Relaxed crystal structures

HgS (P3221), relaxed in r2SCAN+rVV10:
{"group": "P3_221", "cell": {"a": 4.16, "c": 9.533}, "sites": [["Hg", "3a", 0.7229, 0, "2/3"], ["S", "3b", 0.4925, 0, "1/6"]]}

HgGa2S2 (P-3m1), relaxed in r2SCAN+rVV10:
{"group": "P-3m1", "cell": {"a": 3.559, "c": 10.459}, "sites": [["Hg", "1a", 0, 0, 0], ["Ga", "2c", 0, 0, 0.2455], ["S", "2d", "1/3", "2/3", 0.3496]]}

HgGa2S2 (C2/m), relaxed in r2SCAN+rVV10:
{"group": "C2/m", "cell": {"a": 6.159, "b": 3.561, "c": 10.456, "beta": 91.57}, "sites": [["Hg", "2a", 0, 0, 0], ["Ga", "4i", 0.9876, 0, 0.2453], ["S", "4i", 0.6594, 0, 0.3495]]}

Sr2HgS3 (I4/mmm), relaxed in r2SCAN+rVV10:
{"group": "I4/mmm", "cell": {"a": 4.166, "c": 17.438}, "sites": [["Hg", "2a", 0, 0, 0], ["Sr", "4e", 0, 0, 0.3373], ["S", "2b", 0, 0, 0.5], ["S", "4e", 0, 0, 0.1617]]}

Tl2HgS2 (C2/m), relaxed in r2SCAN:
{"group": "C2/m", "cell": {"a": 13.409, "b": 5.328, "c": 4.333, "beta": 102.98}, "sites": [["Hg", "2a", 0, 0, 0], ["Tl", "4i", 0.3384, 0, 0.2199], ["S", "4i", 0.1444, 0, 0.4165]]}

Tl2HgS2 (P-1), relaxed in r2SCAN+rVV10:
{"group": "P-1", "cell": {"a": 3.902, "b": 5.96, "c": 6.655, "alpha": 108.79, "beta": 108.12, "gamma": 81.88}, "sites": [["Hg", "1a", 0, 0, 0], ["Tl", "2i", 0.1584, 0.3041, 0.675], ["S", "2i", 0.3856, 0.28, 0.2797]]}

HgGa2Se2 (P-6m2), relaxed in r2SCAN+rVV10:
{"group": "P-6m2", "cell": {"a": 3.725, "c": 10.929}, "sites": [["Hg", "1b", 0, 0, 0.5], ["Ga", "2g", 0, 0, 0.1112], ["Se", "2h", "1/3", "2/3", 0.2188]]}

HgGa2Te2 (P-6m2), relaxed in r2SCAN+rVV10:
{"group": "P-6m2", "cell": {"a": 4.039, "c": 11.075}, "sites": [["Hg", "1b", 0, 0, 0.5], ["Ga", "2g", 0, 0, 0.1095], ["Te", "2h", "1/3", "2/3", 0.225]]}

Tl2Hg3S4 (P-43m), relaxed in r2SCAN:
{"group": "P-43m", "cell": {"a": 6.431}, "sites": [["Hg", "3c", 0, 0.5, 0.5], ["Tl", "1a", 0, 0, 0], ["Tl", "1b", 0.5, 0.5, 0.5], ["S", "4e", 0.2478, 0.2478, 0.2478]]}

Tl2Hg3S4 (C2/c), relaxed in r2SCAN+rVV10:
{"group": "C2/c", "cell": {"a": 11.539, "b": 6.734, "c": 12.998, "beta": 114.93}, "sites": [["Hg", "4e", 0, 0.1251, 0.25], ["Hg", "8f", 0.941, 0.6132, 0.3473], ["Tl", "8f", 0.8257, 0.0787, 0.4501], ["S", "8f", 0.0888, 0.3516, 0.4266], ["S", "8f", 0.1804, 0.8884, 0.2556]]}

Tl2Hg2ZnS4 (C2/c), relaxed in r2SCAN+rVV10:
{"group": "C2/c", "cell": {"a": 11.444, "b": 6.507, "c": 12.874, "beta": 114.21}, "sites": [["Zn", "4e", 0, 0.1282, 0.25], ["Hg", "8f", 0.9369, 0.6158, 0.3428], ["Tl", "8f", 0.8246, 0.0831, 0.4506], ["S", "8f", 0.0784, 0.3344, 0.415], ["S", "8f", 0.1702, 0.9144, 0.2572]]}

Tl2Hg2ZnS4 (Pbcn), relaxed in r2SCAN+rVV10:
{"group": "Pbcn", "cell": {"a": 11.768, "b": 6.571, "c": 11.649}, "sites": [["Zn", "4c", 0, 0.9743, 0.25], ["Hg", "8d", 0.0895, 0.4718, 0.3429], ["Tl", "8d", 0.1999, 0.9714, 0.5184], ["S", "8d", 0.1659, 0.175, 0.26], ["S", "8d", 1.0019, 0.7674, 0.4174]]}

Tl2Hg2ZnS4 (Ibam), relaxed in r2SCAN+rVV10:
{"group": "Ibam", "cell": {"a": 6.16, "b": 10.667, "c": 13.455}, "sites": [["Zn", "4a", 0, 0, 0.25], ["Hg", "8g", 0, 0.3429, 0.25], ["Tl", "8j", 0.2371, 0.3807, 0], ["S", "16k", 0.2049, 0.1232, 0.1393]]}

Tl2Cd2ZnS4 (Ibam), relaxed in r2SCAN+rVV10:
{"group": "Ibam", "cell": {"a": 6.194, "b": 10.588, "c": 13.523}, "sites": [["Zn", "4a", 0, 0, 0.25], ["Cd", "8g", 0, 0.3014, 0.25], ["Tl", "8j", 0.26, 0.3789, 0], ["S", "16k", 0.2045, 0.1248, 0.1414]]}

Tl2Hg2ZnS4 (C2/c), relaxed in r2SCAN+rVV10:
{"group": "I2/c", "cell": {"a": 6.3, "b": 10.51, "c": 13.537, "beta": 97.21}, "sites": [["Zn", "4e", 0, -0.0009, 0.25], ["Hg", "4e", 0, 0.3434, 0.25], ["Hg", "4e", 0, 0.6576, 0.25], ["Tl", "8f", 0.2319, 0.3813, -0.001], ["S", "8f", 0.1773, 0.1224, 0.1406], ["S", "8f", 0.7633, 0.875, 0.1405]]}
